Relaxed structures: P4/nmm SrHCl(001) on P4/nmm PbClF(001)

5 cells of SrHCl(001) on 5 of PbClF(001), with [1-20] along [120]; the film is strained by +0.1% and +0.1% in the plane and +0.0% along its normal. The learned potential PET-MAD placed the film on the substrate, for up to three pairs of terminations. DFT then relaxed up to 6 Å on each side of the interface, with the rest of the substrate held and the rest of the film rigid, and the same atoms of each slab alone.

The interface (60 Cl, 30 F, 30 H, 30 Pb and 30 Sr atoms), relaxed in r2SCAN+rVV10:
180
Lattice="4.0876 8.1752 0 -8.1752 4.0876 0 0 0 56" pbc="T T F"
Cl -6.126 4.093 7.378
Cl -2.038 4.093 7.378
Cl -6.126 8.18 7.378
Cl -2.038 8.18 7.378
Cl 2.05 8.18 7.378
Pb -0.006 2.035 8.464
Pb -4.094 6.123 8.464
Pb -0.006 6.123 8.464
Pb -4.094 10.211 8.464
Pb -0.006 10.211 8.464
F 0.001 0.006 9.96
F -2.042 2.047 9.956
F -4.086 4.093 9.96
F 0.001 4.093 9.96
F -6.129 6.135 9.956
F -2.042 6.135 9.956
F 2.046 6.135 9.956
F -4.086 8.181 9.96
F 0.001 8.181 9.96
F -2.042 10.223 9.956
Pb -6.131 4.089 11.442
Pb -2.044 4.089 11.442
Pb 2.044 4.089 11.442
Pb -2.044 8.177 11.442
Pb 2.044 8.177 11.442
Cl -4.088 2.044 12.509
Cl 0 2.044 12.509
Cl -4.088 6.131 12.509
Cl 0 6.131 12.509
Cl -4.088 10.219 12.509
Cl -6.131 4.088 14.65
Cl -2.044 4.088 14.65
Cl 2.044 4.088 14.65
Cl -2.044 8.175 14.65
Cl 2.044 8.175 14.65
Pb -4.088 2.044 15.695
Pb 0 2.044 15.695
Pb -4.088 6.131 15.695
Pb 0 6.131 15.695
Pb -4.088 10.219 15.695
F 0 0 17.177
F -2.044 2.044 17.177
F -4.088 4.088 17.177
F 0 4.088 17.177
F -6.131 6.131 17.177
F -2.044 6.131 17.177
F 2.044 6.131 17.177
F -4.088 8.175 17.177
F 0 8.175 17.177
F -2.044 10.219 17.177
Pb -6.131 4.088 18.658
Pb -2.044 4.088 18.658
Pb 2.044 4.088 18.658
Pb -2.044 8.175 18.658
Pb 2.044 8.175 18.658
Cl -4.088 2.044 19.703
Cl 0 2.044 19.703
Cl -4.088 6.131 19.703
Cl 0 6.131 19.703
Cl -4.088 10.219 19.703
Cl -6.131 4.088 21.844
Cl -2.044 4.088 21.844
Cl 2.044 4.088 21.844
Cl -2.044 8.175 21.844
Cl 2.044 8.175 21.844
Pb 0.007 2.038 22.86
Pb -4.1 2.051 22.869
Pb -4.088 6.143 22.902
Pb -0.004 6.134 22.889
Pb -4.085 10.205 22.902
F -6.147 6.118 24.343
F -2.031 6.097 24.339
F 2.028 6.164 24.343
F -4.097 8.172 24.314
F -2.037 10.232 24.334
F -0.03 0.015 24.375
F -2.039 2.047 24.391
F -4.055 4.076 24.363
F -0.027 4.057 24.357
F 0.029 8.207 24.351
Pb -6.131 4.089 25.819
Pb -2.045 4.101 25.805
Pb 2.02 4.081 25.839
Pb 2.037 8.168 25.804
Pb -2.019 8.19 25.86
Cl -4.048 6.19 26.754
Cl -4.117 10.144 26.771
Cl -0.007 6.15 26.865
Cl 0.102 1.991 27.015
Cl -0.106 10.268 26.961
Cl 1.187 4.565 29.739
Cl -1.432 7.868 29.689
Cl -2.159 2.144 29.826
Cl -4.644 5.346 29.907
Cl -3.796 11.185 29.906
Sr 0.691 1.736 30.862
Sr -5.029 2.533 30.871
Sr -1.761 4.995 30.885
Sr 1.512 7.449 30.885
Sr -4.211 8.266 30.893
H -0.127 6.226 32.244
H -0.958 0.512 32.282
H -0.522 3.38 32.264
H -3.382 3.757 32.282
H -6.257 4.175 32.295
H 2.724 5.813 32.275
H -2.97 6.634 32.271
H -5.851 7.051 32.28
H 0.269 9.064 32.258
H -2.568 9.476 32.275
Sr -2.168 2.135 33.666
Sr 1.103 4.586 33.679
Sr -4.625 5.4 33.653
Sr -1.353 7.857 33.686
Sr -3.801 11.133 33.653
Cl 0.692 1.726 34.696
Cl -5.03 2.543 34.696
Cl -1.76 4.996 34.696
Cl 1.51 7.448 34.696
Cl -4.213 8.266 34.696
Cl -2.169 2.134 36.752
Cl 1.101 4.587 36.752
Cl -4.622 5.404 36.752
Cl -1.352 7.857 36.752
Cl -3.804 11.127 36.752
Sr 0.692 1.726 37.786
Sr -5.03 2.543 37.786
Sr -1.76 4.996 37.786
Sr 1.51 7.448 37.786
Sr -4.213 8.266 37.786
H -0.943 0.499 39.194
H -0.534 3.361 39.194
H -3.395 3.769 39.194
H -6.257 4.178 39.194
H 2.736 5.813 39.194
H -0.125 6.222 39.194
H -2.987 6.631 39.194
H -5.848 7.039 39.194
H 0.283 9.083 39.194
H -2.578 9.492 39.194
Sr -2.169 2.134 40.602
Sr 1.101 4.587 40.602
Sr -4.622 5.404 40.602
Sr -1.352 7.857 40.602
Sr -3.804 11.127 40.602
Cl 0.692 1.726 41.637
Cl -5.03 2.543 41.637
Cl -1.76 4.996 41.637
Cl 1.51 7.448 41.637
Cl -4.213 8.266 41.637
Cl -2.169 2.134 43.693
Cl 1.101 4.587 43.693
Cl -4.622 5.404 43.693
Cl -1.352 7.857 43.693
Cl -3.804 11.127 43.693
Sr 0.684 1.726 44.744
Sr -5.038 2.544 44.744
Sr -1.768 4.996 44.744
Sr 1.502 7.449 44.744
Sr -4.221 8.266 44.744
H -0.951 0.5 46.139
H -0.54 3.36 46.139
H -3.404 3.77 46.139
H -6.262 4.178 46.139
H 2.73 5.813 46.139
H -0.133 6.222 46.139
H -2.992 6.63 46.139
H -5.856 7.04 46.139
H 0.278 9.083 46.139
H -2.586 9.492 46.139
Sr -2.173 2.135 47.539
Sr 1.097 4.587 47.539
Sr -4.626 5.405 47.539
Sr -1.356 7.857 47.539
Sr -3.808 11.127 47.539
Cl 0.689 1.728 48.655
Cl -5.034 2.546 48.655
Cl -1.764 4.998 48.655
Cl 1.506 7.451 48.655
Cl -4.216 8.268 48.655

The strained slab of P4/nmm SrHCl(001) alone (30 Cl, 30 H and 30 Sr atoms), relaxed in r2SCAN+rVV10:
90
Lattice="4.0876 8.1752 0 -8.1752 4.0876 0 0 0 32" pbc="T T F"
Cl -2.17 2.137 6.537
Cl 1.1 4.59 6.537
Cl -4.623 5.407 6.537
Cl -1.353 7.86 6.537
Cl -3.805 11.13 6.537
Sr 0.69 1.728 7.652
Sr -5.033 2.546 7.652
Sr -1.763 4.998 7.652
Sr 1.507 7.451 7.652
Sr -4.215 8.268 7.652
H -0.948 0.498 9.054
H -0.539 3.361 9.054
H -3.4 3.768 9.054
H -6.262 4.178 9.054
H 2.731 5.813 9.054
H -0.13 6.221 9.054
H -2.992 6.631 9.054
H -5.853 7.038 9.054
H 0.278 9.084 9.054
H -2.583 9.491 9.054
Sr -2.171 2.134 10.452
Sr 1.099 4.587 10.452
Sr -4.624 5.404 10.452
Sr -1.354 7.856 10.452
Sr -3.806 11.127 10.452
Cl 0.69 1.724 11.503
Cl -5.033 2.541 11.503
Cl -1.763 4.994 11.503
Cl 1.507 7.446 11.503
Cl -4.215 8.264 11.503
Cl -2.171 2.132 13.559
Cl 1.099 4.585 13.559
Cl -4.624 5.402 13.559
Cl -1.354 7.855 13.559
Cl -3.807 11.125 13.559
Sr 0.69 1.724 14.594
Sr -5.033 2.541 14.594
Sr -1.763 4.994 14.594
Sr 1.507 7.446 14.594
Sr -4.215 8.264 14.594
H -0.945 0.497 16.002
H -0.536 3.359 16.002
H -3.398 3.768 16.002
H -6.259 4.176 16.002
H 2.734 5.811 16.002
H -0.128 6.22 16.002
H -2.989 6.629 16.002
H -5.85 7.037 16.002
H 0.281 9.081 16.002
H -2.58 9.49 16.002
Sr -2.171 2.132 17.41
Sr 1.099 4.585 17.41
Sr -4.624 5.402 17.41
Sr -1.354 7.855 17.41
Sr -3.807 11.125 17.41
Cl 0.69 1.724 18.444
Cl -5.033 2.541 18.444
Cl -1.763 4.994 18.444
Cl 1.507 7.446 18.444
Cl -4.215 8.264 18.444
Cl -2.171 2.132 20.5
Cl 1.099 4.585 20.5
Cl -4.624 5.402 20.5
Cl -1.354 7.855 20.5
Cl -3.807 11.125 20.5
Sr 0.682 1.724 21.551
Sr -5.041 2.542 21.551
Sr -1.771 4.994 21.551
Sr 1.499 7.447 21.551
Sr -4.223 8.264 21.551
H -0.953 0.498 22.946
H -0.542 3.358 22.947
H -3.406 3.768 22.946
H -6.265 4.176 22.947
H 2.728 5.811 22.947
H -0.136 6.221 22.946
H -2.995 6.628 22.947
H -5.858 7.038 22.946
H 0.275 9.081 22.947
H -2.588 9.491 22.946
Sr -2.175 2.133 24.346
Sr 1.095 4.585 24.346
Sr -4.628 5.403 24.346
Sr -1.358 7.856 24.346
Sr -3.811 11.126 24.346
Cl 0.686 1.726 25.462
Cl -5.036 2.544 25.462
Cl -1.766 4.996 25.462
Cl 1.504 7.449 25.462
Cl -4.219 8.266 25.462
